Relaxed structures from a DFT study of the gas-phase oxidative addition Ru(CO)4 + SiH2Cl2 → Ru(SiH2Cl)Cl(CO)4

They can include metastable forms and fragments. Learned potentials proposed many of the starting structures.

A free molecule (4 C, 2 Cl, 2 H, 4 O, 1 Ru and 1 Si atoms, singlet), relaxed in ωB97X-D3(BJ):
14
pbc="F F F"
Ru -0.352 -0.129 -0.448
C -1.584 -0.534 -2.002
O -2.283 -0.719 -2.872
C 1.208 0.34 -1.536
O 2.113 0.659 -2.137
C -1.722 -0.274 0.946
O -2.497 -0.308 1.77
C 0.29 -1.89 -0.124
O 0.687 -2.934 0.086
Cl -0.935 2.196 -0.561
Si 0.95 0.848 1.331
H 0.098 1.462 2.372
H 1.919 1.846 0.828
Cl 2.108 -0.564 2.345
